Relaxed crystal structures

BaLa5Ir3 (P-6m2), relaxed in r2SCAN:
{"group": "P-6m2", "cell": {"a": 4.524, "c": 18.245}, "sites": [["Ba", "1a", 0, 0, 0], ["La", "1b", 0, 0, 0.5], ["La", "2h", "1/3", "2/3", 0.3333], ["La", "2i", "2/3", "1/3", 0.1864], ["Ir", "1d", "1/3", "2/3", 0.5], ["Ir", "2g", 0, 0, 0.2601]]}

BaLa5Ir3 (P3m1), relaxed in r2SCAN:
{"group": "P3m1", "cell": {"a": 4.303, "c": 19.439}, "sites": [["Ba", "1a", 0, 0, 0], ["La", "1b", "1/3", "2/3", 0.1866], ["Ir", "1a", 0, 0, 0.2621], ["La", "1c", "2/3", "1/3", 0.3367], ["La", "1a", 0, 0, 0.5032], ["Ir", "1c", "2/3", "1/3", 0.5712], ["La", "1b", "1/3", "2/3", 0.6599], ["Ir", "1a", 0, 0, 0.7475], ["La", "1c", "2/3", "1/3", 0.817]]}

La5Ir3 (R-3m), relaxed in r2SCAN:
{"group": "R-3m", "cell": {"a": 4.315, "c": 45.815}, "sites": [["La", "3a", 0, 0, 0], ["La", "6c", 0, 0, 0.1983], ["La", "6c", 0, 0, 0.3995], ["Ir", "6c", 0, 0, 0.2957], ["Ir", "3b", 0, 0, 0.5]]}

BaLa5Ir3 (C2/m), relaxed in r2SCAN:
{"group": "C2/m", "cell": {"a": 21.434, "b": 4.277, "c": 14.69, "beta": 109.74}, "sites": [["Ba", "4i", 0.2506, 0, 0.1333], ["La", "4i", 0.4251, 0, 0.0431], ["La", "4i", 0.9221, 0, 0.3032], ["La", "4i", 0.7459, 0, 0.3917], ["La", "4i", 0.0705, 0, 0.2116], ["La", "4i", 0.4226, 0, 0.5523], ["Ir", "2a", 0, 0, 0], ["Ir", "2c", 0, 0, 0.5], ["Ir", "4i", 0.4875, 0, 0.245], ["Ir", "4i", 0.1651, 0, 0.4107]]}

BaLa5Ir3 (C2/m), relaxed in r2SCAN:
{"group": "C2/m", "cell": {"a": 24.122, "b": 4.303, "c": 14.645, "beta": 122.18}, "sites": [["Ba", "4i", 0.2499, 0, 0.3658], ["La", "4i", 0.0867, 0, 0.9153], ["La", "4i", 0.5769, 0, 0.6474], ["La", "4i", 0.568, 0, 0.1483], ["La", "4i", 0.0649, 0, 0.3834], ["La", "4i", 0.2409, 0, 0.8891], ["Ir", "2a", 0, 0, 0], ["Ir", "2c", 0, 0, 0.5], ["Ir", "4i", 0.5105, 0, 0.7597], ["Ir", "4i", 0.661, 0, 0.8855]]}

BaLa5Ir3 (P21/m), relaxed in r2SCAN:
{"group": "P2_1/m", "cell": {"a": 11.628, "b": 3.992, "c": 13.016, "beta": 90.33}, "sites": [["Ba", "2e", 0.3616, 0.25, 0.9247], ["La", "2e", 0.0923, 0.25, 0.1039], ["La", "2e", 0.3634, 0.25, 0.2605], ["La", "2e", 0.1113, 0.25, 0.4185], ["La", "2e", 0.3844, 0.25, 0.5673], ["La", "2e", 0.1165, 0.25, 0.7244], ["Ir", "2e", 0.1436, 0.75, 0.246], ["Ir", "2e", 0.3474, 0.75, 0.4128], ["Ir", "2e", 0.1625, 0.75, 0.578]]}

BaLa5Ir3 (Pnma), relaxed in r2SCAN:
{"group": "Pnma", "cell": {"a": 24.039, "b": 4.277, "c": 12.263}, "sites": [["Ba", "4c", 0.067, 0.25, 0.1016], ["La", "4c", 0.0677, 0.25, 0.7564], ["La", "4c", 0.8024, 0.25, 0.0806], ["La", "4c", 0.8055, 0.25, 0.7245], ["La", "4c", 0.0616, 0.25, 0.4438], ["La", "4c", 0.3224, 0.25, 0.0971], ["Ir", "4c", 0.9453, 0.25, 0.3917], ["Ir", "4c", 0.1826, 0.25, 0.4253], ["Ir", "4c", 0.1863, 0.25, 0.7682]]}

BaLa5Ir3 (Pnma), relaxed in r2SCAN:
{"group": "Pnma", "cell": {"a": 16.555, "b": 4.272, "c": 18.026}, "sites": [["Ba", "4c", 0.0713, 0.25, 0.0946], ["La", "4c", 0.8072, 0.25, 0.0873], ["La", "4c", 0.0709, 0.25, 0.7402], ["La", "4c", 0.8005, 0.25, 0.7328], ["La", "4c", 0.3296, 0.25, 0.0872], ["La", "4c", 0.069, 0.25, 0.4258], ["Ir", "4c", 0.8123, 0.25, 0.2484], ["Ir", "4c", 0.8037, 0.25, 0.5739], ["Ir", "4c", 0.0531, 0.25, 0.588]]}

BaLa5Ir3 (C2/m), relaxed in r2SCAN:
{"group": "C2/m", "cell": {"a": 21.832, "b": 4.268, "c": 16.583, "beta": 124.36}, "sites": [["Ba", "4i", 0.3455, 0, 0.1378], ["La", "4i", 0.3381, 0, 0.8724], ["La", "4i", 0.6748, 0, 0.3758], ["La", "4i", 0.3357, 0, 0.3929], ["La", "4i", 0.9843, 0, 0.8739], ["La", "4i", 0.9893, 0, 0.6066], ["Ir", "2b", 0, 0.5, 0], ["Ir", "2d", 0, 0.5, 0.5], ["Ir", "4i", 0.1736, 0, 0.2475], ["Ir", "4i", 0.1635, 0, 0.4896]]}

BaLa5Ir3 (C2/m), relaxed in r2SCAN:
{"group": "C2/m", "cell": {"a": 21.805, "b": 4.269, "c": 14.677, "beta": 111.01}, "sites": [["Ba", "4i", 0.2553, 0, 0.8692], ["La", "4i", 0.4269, 0, 0.1316], ["La", "4i", 0.4203, 0, 0.6176], ["La", "4i", 0.078, 0, 0.6157], ["La", "4i", 0.0699, 0, 0.1257], ["La", "4i", 0.2509, 0, 0.3936], ["Ir", "2b", 0, 0.5, 0], ["Ir", "2d", 0, 0.5, 0.5], ["Ir", "4i", 0.0038, 0, 0.7497], ["Ir", "4i", 0.1677, 0, 0.5066]]}

BaLa5Ir3 (C2/m), relaxed in r2SCAN:
{"group": "C2/m", "cell": {"a": 21.837, "b": 4.276, "c": 33.275, "beta": 124.62}, "sites": [["Ba", "2a", 0, 0, 0], ["Ba", "2c", 0, 0, 0.5], ["Ba", "4i", 0.6821, 0, 0.6316], ["La", "4i", 0.6773, 0, -0.0002], ["La", "4i", 0.0003, 0, 0.8669], ["La", "4i", 0.3265, 0, 0.8677], ["La", "4i", 0.6611, 0, 0.8757], ["La", "4i", 0.0104, 0, 0.7516], ["La", "4i", 0.3462, 0, 0.7604], ["La", "4i", 0.6722, 0, 0.7609], ["La", "4i", 0.9984, 0, 0.6288], ["La", "4i", 0.3505, 0, 0.6258], ["La", "4i", 0.3237, 0, 0.5009], ["Ir", "4i", 0.8362, 0, 0.8139], ["Ir", "4i", 0.4988, 0, 0.808], ["Ir", "4i", 0.1733, 0, 0.8195], ["Ir", "4i", 0.1624, 0, 0.9393], ["Ir", "4i", 0.5091, 0, 0.6881], ["Ir", "4i", 0.8363, 0, 0.5632]]}

BaLa5Ir3 (C2/m), relaxed in r2SCAN:
{"group": "C2/m", "cell": {"a": 21.985, "b": 4.269, "c": 13.712, "beta": 98.9}, "sites": [["Ba", "4i", 0.297, 0, 0.1327], ["La", "4i", 0.3824, 0, 0.8677], ["La", "4i", 0.5496, 0, 0.3853], ["La", "4i", 0.2043, 0, 0.3924], ["La", "4i", 0.0273, 0, 0.8741], ["La", "4i", 0.1176, 0, 0.6149], ["Ir", "2b", 0, 0.5, 0], ["Ir", "2c", 0, 0, 0.5], ["Ir", "4i", 0.0891, 0, 0.2531], ["Ir", "4i", 0.3312, 0, 0.4798]]}

BaLa5Ir3 (P21/m), relaxed in r2SCAN:
{"group": "P2_1/m", "cell": {"a": 18.019, "b": 4.277, "c": 10.147, "beta": 125.45}, "sites": [["Ba", "2e", 0.1385, 0.25, 0.1433], ["La", "2e", 0.9615, 0.25, 0.6076], ["La", "2e", 0.7882, 0.25, 0.1441], ["La", "2e", 0.6076, 0.25, 0.6112], ["La", "2e", 0.3014, 0.25, 0.6593], ["La", "2e", 0.472, 0.25, 0.1382], ["Ir", "2e", 0.1252, 0.25, 0.6211], ["Ir", "2e", 0.4456, 0.25, 0.6075], ["Ir", "2e", 0.6237, 0.25, 0.1056]]}

BaLa5Ir3 (Pbca), relaxed in r2SCAN:
{"group": "Pbca", "cell": {"a": 11.553, "b": 14.344, "c": 13.909}, "sites": [["Ba", "8c", 0.1294, 0.2, 0.1299], ["La", "8c", 0.053, 0.7096, 0.1144], ["La", "8c", 0.1166, 0.0408, 0.9149], ["La", "8c", 0.1317, 0.0346, 0.5744], ["La", "8c", 0.125, 0.5355, 0.7595], ["La", "8c", 0.1928, 0.7047, 0.3891], ["Ir", "8c", 0.1193, 0.6183, 0.9419], ["Ir", "8c", 0.1234, 0.5688, 0.2501], ["Ir", "8c", 0.1312, 0.6095, 0.5632]]}
